Relaxed structures: Ibam SiS2(110) on I-42d AgInSe2(101)

4 cells of SiS2(110) on 3 of AgInSe2(101), with [1-1-1] along [010]; the film is strained by +2.0% and −1.6% in the plane and +0.1% along its normal. The learned potential PET-MAD placed the film on the substrate, for up to three pairs of terminations. DFT then relaxed up to 6 Å on each side of the interface, with the rest of the substrate held and the rest of the film rigid, and the same atoms of each slab alone.

The interface (30 Ag, 30 In, 64 S, 60 Se and 32 Si atoms), relaxed in r2SCAN+rVV10:
216
Lattice="6.1283 0 0 -3.0641 19.9169 0 0 0 60.48" pbc="T T F"
Se 4.744 5.175 7.591
Se 1.68 11.814 7.591
Se -1.385 18.453 7.591
Se 1.494 2.68 8.503
Se 4.558 9.319 8.503
Se 1.494 15.958 8.503
In 2.665 0.447 8.879
In -0.399 7.086 8.879
In 2.665 13.725 8.879
In 3.045 4.545 9.403
In -0.019 11.184 9.403
In 3.045 17.823 9.403
Se 4.777 0.036 10.252
Se 1.713 6.675 10.252
Se -1.352 13.314 10.252
Ag 0.228 2.178 10.735
Ag 3.292 8.817 10.735
Ag 0.228 15.456 10.735
Se 4.532 3.963 11.487
Se 1.467 10.602 11.487
Se -1.597 17.241 11.487
Ag -0.015 5.971 12.13
Ag 3.049 12.61 12.13
Ag -0.015 19.249 12.13
Se 1.532 1.38 12.887
Se 4.596 8.019 12.887
Se 1.532 14.658 12.887
In 3.064 3.378 13.538
In 0 10.017 13.538
In 3.064 16.656 13.538
Se 1.565 5.392 14.217
Se -1.5 12.031 14.217
Se 1.565 18.67 14.217
In 0 0.766 14.897
In 3.064 7.405 14.897
In 0 14.044 14.897
Se 4.596 2.764 15.547
Se 1.532 9.403 15.547
Se -1.532 16.042 15.547
Ag 0 4.793 16.256
Ag 3.064 11.432 16.256
Ag 0 18.071 16.256
Se 1.5 0.167 16.935
Se 4.564 6.806 16.935
Se 1.5 13.445 16.935
Ag 3.064 2.18 17.615
Ag 0 8.819 17.615
Ag 3.064 15.458 17.615
Se 1.532 4.209 18.323
Se -1.532 10.848 18.323
Se 1.532 17.486 18.323
In 3.064 6.207 18.974
In 0 12.846 18.974
In 3.064 19.485 18.974
Se 4.629 1.581 19.654
Se 1.565 8.22 19.654
Se -1.5 14.859 19.654
In 0 3.595 20.333
In 3.064 10.233 20.333
In 0 16.872 20.333
Se 4.596 5.593 20.984
Se 1.532 12.232 20.984
Se -1.532 18.871 20.984
Ag 3.064 0.982 21.692
Ag 0 7.621 21.692
Ag 3.064 14.26 21.692
Se 1.5 2.995 22.372
Se 4.564 9.634 22.372
Se 1.5 16.273 22.372
Ag 3.064 5.009 23.052
Ag 0 11.648 23.052
Ag 3.064 18.287 23.052
Se 4.596 0.398 23.76
Se 1.532 7.037 23.76
Se -1.532 13.676 23.76
In 0 2.396 24.411
In 3.064 9.035 24.411
In 0 15.674 24.411
Se 4.629 4.41 25.09
Se 1.565 11.049 25.09
Se -1.5 17.688 25.09
In 0 6.423 25.77
In 3.064 13.062 25.77
In 0 19.701 25.77
Se 1.532 1.782 26.421
Se 4.596 8.421 26.421
Se 1.532 15.06 26.421
Ag 3.064 3.811 27.129
Ag 0 10.449 27.129
Ag 3.064 17.088 27.129
Se 1.5 5.824 27.809
Se -1.565 12.463 27.809
Se 1.5 19.102 27.809
Ag 0 1.198 28.488
Ag 3.064 7.837 28.488
Ag 0 14.476 28.488
Se 4.617 3.229 29.18
Se 1.499 9.838 29.216
Se -1.495 16.529 29.176
In -0.001 5.228 29.845
In 3.089 11.783 29.84
In 0.049 18.485 29.874
Se 1.688 13.902 30.42
Se 1.634 0.632 30.501
Se 4.612 7.237 30.527
In 3.156 2.632 31.252
In 0.038 9.207 31.287
In 3.204 15.889 31.258
Se 1.707 4.769 31.766
Se 1.731 18.026 31.819
Se -1.467 11.301 31.858
Ag -0.224 13.768 32.06
Ag 5.848 0.644 32.204
Ag 2.857 7.134 32.426
Ag -0.041 3.532 33.011
Ag 0.062 16.591 33.029
Ag 2.925 9.957 33.076
Se -1.875 15.096 33.44
Se 4.179 2.059 33.518
Se 0.958 8.472 33.541
S 3.99 6.28 35.049
S 1.397 1.248 35.204
S 0.016 11.479 35.322
S 1.834 16.429 35.401
S 0.935 4.649 36.069
S 3.252 9.639 36.162
S 1.437 19.75 36.5
Si 2.927 5.225 36.58
Si 4.096 7.731 36.623
Si 1.71 2.75 36.68
S -0.913 14.667 36.686
Si -0.923 10.249 36.779
Si 0.416 0.33 36.85
Si 0.051 12.794 36.993
Si 2.204 17.824 36.962
S 3.719 3.321 37.112
Si 1.067 15.328 37.052
S -0.071 8.337 37.186
S -1.874 18.309 37.288
S 2.024 13.463 37.434
S 3.077 6.655 38.152
S 0.758 1.811 38.344
S -0.872 11.56 38.462
S 1.342 16.766 38.599
S 3.805 0.096 40.072
S -0.023 5.073 40.069
S 2.283 10.045 40.072
S -1.56 15.031 40.075
S 3.168 3.41 41.215
S -0.662 8.389 41.215
S 1.636 13.368 41.215
S -2.194 18.348 41.215
Si 4.015 1.505 41.653
Si 5.168 3.992 41.651
Si 0.185 6.485 41.653
Si 1.338 8.972 41.651
Si 2.483 11.464 41.653
Si 3.636 13.951 41.651
Si -1.347 16.443 41.653
Si -0.194 18.93 41.651
S -0.114 2.089 42.092
S 2.184 7.068 42.092
S -1.646 12.047 42.092
S 0.652 17.026 42.092
S 3.086 0.423 43.232
S -0.744 5.402 43.232
S 1.554 10.382 43.232
S -2.276 15.361 43.232
S 2.522 3.799 44.885
S -1.308 8.778 44.885
S 0.99 13.757 44.885
S -2.84 18.736 44.885
S 5.725 2.131 46.03
S 1.895 7.111 46.03
S 4.193 12.09 46.03
S 0.363 17.069 46.03
Si 0.443 0.227 46.468
Si 1.596 2.714 46.466
Si 2.741 5.206 46.468
Si 3.894 7.693 46.466
Si -1.089 10.185 46.468
Si 0.064 12.672 46.466
Si 1.209 15.165 46.468
Si 2.362 17.652 46.466
S 2.442 0.81 46.907
S 4.741 5.79 46.907
S 0.91 10.769 46.907
S 3.209 15.748 46.907
S 1.812 4.124 48.047
S 4.111 9.103 48.047
S 0.28 14.082 48.047
S 2.579 19.062 48.047
S 4.911 2.51 49.703
S 1.081 7.489 49.703
S 3.379 12.468 49.703
S -0.451 17.448 49.703
S 1.997 0.836 50.923
S 4.295 5.815 50.923
S 0.465 10.794 50.923
S 2.763 15.773 50.923
Si 4.016 1.411 51.288
Si 5.157 3.904 51.294
Si 0.186 6.39 51.288
Si 1.327 8.883 51.294
Si 2.484 11.369 51.288
Si 3.625 13.862 51.294
Si -1.346 16.349 51.288
Si -0.205 18.841 51.294
S 1.038 4.481 51.692
S 3.336 9.46 51.692
S -0.494 14.44 51.692
S 1.804 19.419 51.692
S 4.267 2.8 52.881
S 0.437 7.779 52.881
S 2.735 12.759 52.881
S -1.095 17.738 52.881

The strained slab of Ibam SiS2(110) alone (64 S and 32 Si atoms), relaxed in r2SCAN+rVV10:
96
Lattice="6.1283 0 0 -3.0641 19.9169 0 0 0 30.72" pbc="T T F"
S 1.35 1.41 6.548
S 3.648 6.389 6.548
S -0.182 11.368 6.548
S 2.117 16.348 6.547
S 0.752 4.71 7.736
S 3.05 9.689 7.737
S -0.779 14.668 7.736
S 1.519 19.647 7.735
Si 0.464 0.31 8.137
Si 1.603 2.799 8.137
Si 2.761 5.29 8.138
Si 3.901 7.778 8.138
Si -1.069 10.269 8.138
Si 0.072 12.757 8.138
Si 1.23 15.248 8.136
Si 2.37 17.737 8.137
S 3.621 3.375 8.514
S -0.209 8.354 8.515
S 2.09 13.333 8.514
S -1.741 18.312 8.514
S 0.705 1.705 9.729
S 3.003 6.685 9.73
S -0.827 11.663 9.73
S 1.472 16.642 9.729
S 3.811 0.092 11.373
S -0.019 5.071 11.373
S 2.279 10.05 11.373
S -1.551 15.03 11.373
S 3.168 3.411 12.515
S -0.662 8.39 12.515
S 1.636 13.37 12.515
S -2.194 18.349 12.515
Si 4.015 1.507 12.953
Si 5.168 3.994 12.951
Si 0.185 6.486 12.953
Si 1.338 8.973 12.951
Si 2.483 11.465 12.953
Si 3.636 13.952 12.951
Si -1.347 16.445 12.953
Si -0.194 18.931 12.951
S -0.114 2.09 13.392
S 2.184 7.069 13.392
S -1.646 12.049 13.392
S 0.652 17.028 13.392
S 3.086 0.424 14.532
S -0.744 5.404 14.532
S 1.554 10.383 14.532
S -2.276 15.362 14.532
S 2.522 3.8 16.185
S -1.308 8.779 16.185
S 0.99 13.758 16.185
S -2.84 18.738 16.185
S 5.725 2.133 17.33
S 1.895 7.112 17.33
S 4.193 12.091 17.33
S 0.363 17.071 17.33
Si 0.443 0.229 17.768
Si 1.596 2.716 17.766
Si 2.741 5.208 17.768
Si 3.894 7.695 17.766
Si -1.089 10.187 17.768
Si 0.064 12.674 17.766
Si 1.209 15.166 17.768
Si 2.362 17.653 17.766
S 2.442 0.812 18.207
S 4.74 5.791 18.207
S 0.91 10.77 18.207
S 3.208 15.75 18.207
S 1.812 4.125 19.347
S 4.111 9.105 19.347
S 0.28 14.084 19.347
S 2.579 19.063 19.347
S 4.911 2.511 21.003
S 1.081 7.491 21.003
S 3.379 12.47 21.003
S -0.451 17.449 21.003
S 1.997 0.837 22.223
S 4.295 5.816 22.223
S 0.465 10.795 22.223
S 2.763 15.775 22.223
Si 4.016 1.412 22.588
Si 5.157 3.905 22.594
Si 0.186 6.391 22.588
Si 1.327 8.884 22.594
Si 2.484 11.371 22.588
Si 3.625 13.864 22.594
Si -1.346 16.35 22.588
Si -0.206 18.843 22.594
S 1.038 4.482 22.992
S 3.336 9.462 22.992
S -0.494 14.441 22.992
S 1.804 19.42 22.992
S 4.267 2.802 24.181
S 0.437 7.781 24.181
S 2.735 12.76 24.181
S -1.095 17.739 24.181

The interface (30 Ag, 30 In, 64 S, 60 Se and 32 Si atoms), relaxed in r2SCAN+rVV10:
216
Lattice="6.1283 0 0 -3.0641 19.9169 0 0 0 60.48" pbc="T T F"
Se 4.161 1.218 7.463
Se 1.097 7.857 7.463
Se -1.967 14.496 7.463
Ag 2.943 6.378 8.168
Ag -0.121 13.017 8.168
Ag 2.943 19.656 8.168
Ag -0.314 2.544 8.89
Ag 2.75 9.183 8.89
Ag -0.314 15.822 8.89
Se 4.758 5.061 9.234
Se 1.694 11.7 9.234
Se -1.37 18.339 9.234
In 3.163 0.571 9.732
In 0.099 7.21 9.732
In 3.163 13.849 9.732
Se 1.633 2.544 10.558
Se 4.698 9.182 10.558
Se 1.633 15.821 10.558
In 3.085 4.623 11.195
In 0.02 11.262 11.195
In 3.084 17.901 11.195
Se 1.527 6.586 11.837
Se -1.537 13.225 11.837
Se 1.527 19.864 11.837
Ag 0 1.964 12.548
Ag 3.064 8.603 12.548
Ag 0 15.242 12.548
Se 4.564 3.978 13.227
Se 1.5 10.616 13.227
Se -1.565 17.256 13.227
Ag 0 5.991 13.907
Ag 3.064 12.63 13.907
Ag 0 19.269 13.907
Se 1.532 1.38 14.615
Se 4.596 8.019 14.615
Se 1.532 14.658 14.615
In 3.064 3.378 15.266
In 0 10.017 15.266
In 3.064 16.656 15.266
Se 1.565 5.392 15.946
Se -1.5 12.031 15.946
Se 1.565 18.67 15.946
In 0 0.766 16.625
In 3.064 7.405 16.625
In 0 14.044 16.625
Se 4.596 2.764 17.276
Se 1.532 9.403 17.276
Se -1.532 16.042 17.276
Ag 0 4.793 17.984
Ag 3.064 11.432 17.984
Ag 0 18.071 17.984
Se 1.5 0.167 18.664
Se 4.564 6.806 18.664
Se 1.5 13.445 18.664
Ag 3.064 2.18 19.344
Ag 0 8.819 19.344
Ag 3.064 15.458 19.344
Se 1.532 4.209 20.052
Se -1.532 10.848 20.052
Se 1.532 17.486 20.052
In 3.064 6.207 20.703
In 0 12.846 20.703
In 3.064 19.485 20.703
Se 4.629 1.581 21.382
Se 1.565 8.22 21.382
Se -1.5 14.859 21.382
In 0 3.595 22.062
In 3.064 10.233 22.062
In 0 16.872 22.062
Se 4.596 5.593 22.712
Se 1.532 12.232 22.712
Se -1.532 18.871 22.712
Ag 3.064 0.982 23.421
Ag 0 7.621 23.421
Ag 3.064 14.26 23.421
Se 1.5 2.995 24.1
Se 4.564 9.634 24.1
Se 1.5 16.273 24.1
Ag 3.064 5.009 24.78
Ag 0 11.648 24.78
Ag 3.064 18.287 24.78
Se 4.596 0.398 25.488
Se 1.532 7.037 25.488
Se -1.532 13.676 25.488
In 0 2.396 26.139
In 3.064 9.035 26.139
In 0 15.674 26.139
Se 4.629 4.41 26.819
Se 1.565 11.049 26.819
Se -1.5 17.688 26.819
In 0 6.423 27.498
In 3.064 13.062 27.498
In 0 19.701 27.498
Se 1.532 1.782 28.149
Se 4.596 8.421 28.149
Se 1.532 15.06 28.149
Ag 3.119 3.796 28.909
Ag 0.048 10.436 28.939
Ag 3.091 17.091 28.93
Se 1.419 5.731 29.545
Se -1.586 12.439 29.522
Se 1.483 19.106 29.53
Ag 3.226 7.503 30.201
Ag 0.217 1 30.3
Ag 0.211 14.214 30.277
Se 1.774 9.726 30.8
Se -1.312 16.403 30.813
Se 4.668 3.053 30.903
In -0.07 5.169 31.623
In 3.07 11.899 31.62
In -0.009 18.565 31.61
In -0.374 9.276 32.096
In 2.72 16.056 32.211
Se 4.505 7.083 32.428
Se 1.448 0.441 32.535
In 2.729 2.651 32.534
Se 1.537 13.812 32.487
Se -1.279 11.248 33.345
Se 1.729 18.02 33.415
Se 1.515 4.601 33.548
S 4.278 2.14 35.151
S -1.276 17.037 35.297
S 0.492 7.294 35.482
S 2.384 12.168 35.558
S 1.251 0.525 36.331
S 3.649 5.5 36.293
S 1.885 15.521 36.561
Si 3.261 1.075 36.73
Si 4.468 3.596 36.738
S -0.416 10.472 36.794
Si -1 18.521 36.798
Si -0.515 6.075 36.899
Si -2.22 16.065 36.94
Si 2.684 13.612 37.074
Si 0.521 8.6 37.162
Si 1.565 11.122 37.207
S 1.029 19.082 37.155
S 0.326 4.143 37.253
S -1.407 14.154 37.407
S 2.487 9.249 37.645
S 3.508 2.497 38.29
S -1.918 17.54 38.452
S -0.445 7.361 38.6
S 1.799 12.595 38.73
S 0.379 0.88 40.194
S 2.689 5.851 40.197
S -1.153 10.836 40.199
S 1.142 15.821 40.195
S -0.258 4.195 41.339
S 2.041 9.174 41.339
S -1.79 14.154 41.339
S 0.508 19.133 41.339
Si 0.589 2.291 41.776
Si 1.742 4.778 41.775
Si 2.887 7.27 41.776
Si 4.04 9.757 41.775
Si -0.943 12.249 41.776
Si 0.21 14.736 41.775
Si 1.355 17.228 41.776
Si 2.508 19.715 41.775
S 2.588 2.874 42.216
S 4.886 7.853 42.216
S 1.056 12.833 42.216
S 3.354 17.812 42.216
S 5.788 1.208 43.356
S 1.958 6.188 43.356
S 4.256 11.167 43.356
S 0.426 16.146 43.356
S 5.224 4.584 45.009
S 1.394 9.563 45.009
S 3.692 14.542 45.009
S -0.138 19.522 45.009
S 2.299 2.917 46.154
S 4.597 7.896 46.154
S 0.767 12.875 46.154
S 3.065 17.855 46.154
Si 3.146 1.012 46.591
Si 4.299 3.499 46.59
Si -0.685 5.992 46.591
Si 0.469 8.479 46.59
Si 1.614 10.971 46.591
Si 2.767 13.458 46.59
Si -2.216 15.95 46.591
Si -1.064 18.437 46.59
S 5.145 1.596 47.031
S 1.315 6.575 47.031
S 3.613 11.554 47.031
S -0.217 16.534 47.031
S 4.515 4.909 48.171
S 0.685 9.889 48.171
S 2.983 14.868 48.171
S -0.847 19.847 48.171
S 1.485 3.295 49.827
S 3.784 8.274 49.827
S -0.047 13.254 49.827
S 2.251 18.233 49.827
S 4.7 1.621 51.046
S 0.869 6.6 51.046
S 3.167 11.579 51.046
S -0.663 16.558 51.046
Si 0.59 2.196 51.412
Si 1.731 4.689 51.418
Si 2.888 7.175 51.412
Si 4.029 9.668 51.418
Si -0.942 12.155 51.412
Si 0.199 14.648 51.418
Si 1.356 17.134 51.412
Si 2.497 19.627 51.418
S 1.442 0.287 51.815
S 3.74 5.266 51.815
S -0.09 10.246 51.815
S 2.208 15.225 51.815
S 0.841 3.586 53.005
S 3.139 8.565 53.005
S -0.691 13.544 53.005
S 1.607 18.523 53.005
